Relaxed surfaces of LaNiGe3 (I4mm)

Miller indices refer to the conventional cell with roughly a = 4.4 Å, c = 9.8 Å. A slab's termination, or an adsorbate's site, needn't be the most stable one. Unless it was free, the lattice is the bulk crystal's, which may come from another functional.

A (100) slab (12 Ge, 4 La and 4 Ni atoms), relaxed in RPBE:
20
Lattice="4.4728 0 0 0 9.8306 0 0 0 22.3493" pbc="T T F"
Ge 2.236 2.489 7.736
Ge 0 4.066 7.756
Ge 2.236 7.393 7.789
La 0 0.02 8.018
Ni 0 6.448 8.045
Ge 0 2.569 10.005
Ge 2.236 9.077 10.024
Ni 2.236 1.62 10.079
La 2.236 4.946 10.058
Ge 0 7.479 10.099
Ge 2.236 2.564 12.25
La 0 0.031 12.292
Ge 0 4.161 12.326
Ni 0 6.535 12.27
Ge 2.236 7.485 12.344
Ni 2.236 1.532 14.304
La 2.236 4.935 14.331
Ge 0 2.478 14.561
Ge 0 7.404 14.614
Ge 2.236 8.981 14.594

A (100) slab with H added as an adsorbate (24 Ge, 1 H, 8 La and 8 Ni atoms), relaxed in RPBE with the first 20 atoms held:
41
Lattice="8.9457 0 0 0 9.8306 0 0 0 22.3493" pbc="T T F"
Ge 2.236 2.489 6.486
Ge 6.709 2.489 6.486
Ge 0 4.066 6.506
Ge 4.473 4.066 6.506
Ge 2.236 7.393 6.539
Ge 6.709 7.393 6.539
La 0 0.02 6.768
La 4.473 0.02 6.768
Ni 0 6.448 6.795
Ni 4.473 6.448 6.795
Ni 2.236 1.62 8.829
Ni 6.709 1.62 8.829
Ge 0 2.569 8.755
Ge 4.473 2.569 8.755
La 2.236 4.946 8.808
La 6.709 4.946 8.808
Ge 0 7.479 8.849
Ge 4.473 7.479 8.849
Ge 2.236 9.077 8.774
Ge 6.709 9.077 8.774
La 0.006 0.036 11.034
La 4.467 0.036 11.033
Ge 2.234 2.561 11.006
Ge 6.711 2.576 10.999
Ni 0.009 6.525 11.02
Ni 4.464 6.524 11.022
Ge 4.471 4.152 11.058
Ge 8.944 4.154 11.056
Ge 2.236 7.482 11.116
Ge 6.709 7.473 11.075
Ni 6.714 1.453 13.023
La 2.235 4.869 13.122
La 6.708 4.959 13.073
Ni 2.239 1.64 13.158
Ge 4.563 2.473 13.295
Ge 8.862 2.475 13.293
Ge 0.049 7.424 13.348
Ge 4.424 7.424 13.351
Ge 6.708 8.915 13.359
Ge 2.237 9.04 13.359
H 2.292 2.611 14.368

A (100) slab with H added as an adsorbate (24 Ge, 1 H, 8 La and 8 Ni atoms), relaxed in RPBE with the first 20 atoms held:
41
Lattice="8.9457 0 0 0 9.8306 0 0 0 22.3493" pbc="T T F"
Ge 2.236 2.489 6.486
Ge 6.709 2.489 6.486
Ge 0 4.066 6.506
Ge 4.473 4.066 6.506
Ge 2.236 7.393 6.539
Ge 6.709 7.393 6.539
La 0 0.02 6.768
La 4.473 0.02 6.768
Ni 0 6.448 6.795
Ni 4.473 6.448 6.795
Ni 2.236 1.62 8.829
Ni 6.709 1.62 8.829
Ge 0 2.569 8.755
Ge 4.473 2.569 8.755
La 2.236 4.946 8.808
La 6.709 4.946 8.808
Ge 0 7.479 8.849
Ge 4.473 7.479 8.849
Ge 2.236 9.077 8.774
Ge 6.709 9.077 8.774
La 0 0.036 11.028
La 4.473 0.043 10.997
Ge 2.209 2.584 11.002
Ge 6.736 2.584 11.002
Ge 4.473 4.141 11.002
Ni 0 6.536 11.019
Ni 4.473 6.52 11.018
Ge 0 4.17 11.076
Ge 2.237 7.477 11.107
Ge 6.708 7.477 11.106
Ni 2.241 1.552 13.081
Ni 6.705 1.552 13.08
La 2.286 4.917 13.087
La 6.661 4.916 13.088
Ge 0 2.475 13.293
Ge 0 7.424 13.344
Ge 4.472 7.448 13.333
Ge 2.231 8.99 13.346
Ge 6.714 8.99 13.346
Ge 4.473 2.282 13.512
H 4.473 3.971 13.994

A (100) slab with CH3 added as an adsorbate (1 C, 24 Ge, 3 H, 8 La and 8 Ni atoms), relaxed in RPBE with the first 20 atoms held:
44
Lattice="8.9457 0 0 0 9.8306 0 0 0 22.3493" pbc="T T F"
Ge 2.236 2.489 6.486
Ge 6.709 2.489 6.486
Ge 0 4.066 6.506
Ge 4.473 4.066 6.506
Ge 2.236 7.393 6.539
Ge 6.709 7.393 6.539
La 0 0.02 6.768
La 4.473 0.02 6.768
Ni 0 6.448 6.795
Ni 4.473 6.448 6.795
Ni 2.236 1.62 8.829
Ni 6.709 1.62 8.829
Ge 0 2.569 8.755
Ge 4.473 2.569 8.755
La 2.236 4.946 8.808
La 6.709 4.946 8.808
Ge 0 7.479 8.849
Ge 4.473 7.479 8.849
Ge 2.236 9.077 8.774
Ge 6.709 9.077 8.774
Ge 2.236 2.566 11
Ge 6.709 2.601 10.978
Ni 4.48 6.54 11.021
Ni 8.939 6.54 11.021
La 4.526 0.007 11.095
La 8.893 0.007 11.095
Ge 0.007 4.169 11.063
Ge 4.466 4.169 11.063
Ge 2.236 7.499 11.082
Ge 6.709 7.479 11.06
Ni 2.237 1.514 13.044
Ni 6.71 1.575 13.027
La 6.709 4.938 13.05
La 2.237 4.972 13.074
Ge 0.009 2.482 13.291
Ge 4.464 2.482 13.291
Ge 2.237 8.946 13.345
Ge 4.508 7.411 13.354
Ge 8.911 7.411 13.354
Ge 6.71 9.076 13.725
C 6.711 9.027 15.767
H 5.814 9.553 16.123
H 7.607 9.553 16.121
H 6.711 8 16.152

A (100) slab with CH3 added as an adsorbate (1 C, 24 Ge, 3 H, 8 La and 8 Ni atoms), relaxed in RPBE with the first 20 atoms held:
44
Lattice="8.9457 0 0 0 9.8306 0 0 0 22.3493" pbc="T T F"
Ge 2.236 2.489 6.486
Ge 6.709 2.489 6.486
Ge 0 4.066 6.506
Ge 4.473 4.066 6.506
Ge 2.236 7.393 6.539
Ge 6.709 7.393 6.539
La 0 0.02 6.768
La 4.473 0.02 6.768
Ni 0 6.448 6.795
Ni 4.473 6.448 6.795
Ni 2.236 1.62 8.829
Ni 6.709 1.62 8.829
Ge 0 2.569 8.755
Ge 4.473 2.569 8.755
La 2.236 4.946 8.808
La 6.709 4.946 8.808
Ge 0 7.479 8.849
Ge 4.473 7.479 8.849
Ge 2.236 9.077 8.774
Ge 6.709 9.077 8.774
La 0.005 0.031 11.029
La 4.468 0.031 11.029
Ge 2.236 2.532 11.048
Ge 6.709 2.584 10.991
Ge 0.006 4.16 11.042
Ge 4.467 4.16 11.042
Ni 0.007 6.528 11.02
Ni 4.466 6.528 11.02
Ge 2.236 7.473 11.121
Ge 6.709 7.477 11.062
Ni 6.709 1.444 12.999
La 2.236 4.839 13.143
La 6.709 4.986 13.058
Ge 4.582 2.504 13.236
Ge 8.837 2.504 13.236
Ni 2.236 1.704 13.278
Ge 0.06 7.428 13.348
Ge 4.413 7.428 13.348
Ge 6.709 8.906 13.347
Ge 2.236 9.052 13.34
C 2.236 2.364 15.222
H 2.236 3.452 15.464
H 1.345 1.957 15.722
H 3.128 1.957 15.722

A (100) slab (24 Ge, 8 La and 8 Ni atoms), relaxed in RPBE with the first 20 atoms held:
40
Lattice="8.9457 0 0 0 9.8306 0 0 0 22.3493" pbc="T T F"
Ge 2.236 2.489 6.486
Ge 6.709 2.489 6.486
Ge 0 4.066 6.506
Ge 4.473 4.066 6.506
Ge 2.236 7.393 6.539
Ge 6.709 7.393 6.539
La 0 0.02 6.768
La 4.473 0.02 6.768
Ni 0 6.448 6.795
Ni 4.473 6.448 6.795
Ni 2.236 1.62 8.829
Ni 6.709 1.62 8.829
Ge 0 2.569 8.755
Ge 4.473 2.569 8.755
La 2.236 4.946 8.808
La 6.709 4.946 8.808
Ge 0 7.479 8.849
Ge 4.473 7.479 8.849
Ge 2.236 9.077 8.774
Ge 6.709 9.077 8.774
La 0 0.037 11.026
La 4.473 0.037 11.026
Ge 2.236 2.579 10.998
Ge 6.709 2.579 10.998
Ni 0 6.533 11.019
Ni 4.473 6.533 11.019
Ge 0 4.16 11.072
Ge 4.473 4.16 11.072
Ge 2.236 7.48 11.097
Ge 6.709 7.48 11.098
Ni 2.236 1.531 13.048
Ni 6.709 1.532 13.049
La 2.236 4.935 13.075
La 6.709 4.934 13.075
Ge 0 2.466 13.306
Ge 4.473 2.466 13.306
Ge 0 7.429 13.348
Ge 4.473 7.429 13.348
Ge 2.236 8.978 13.35
Ge 6.709 8.979 13.351
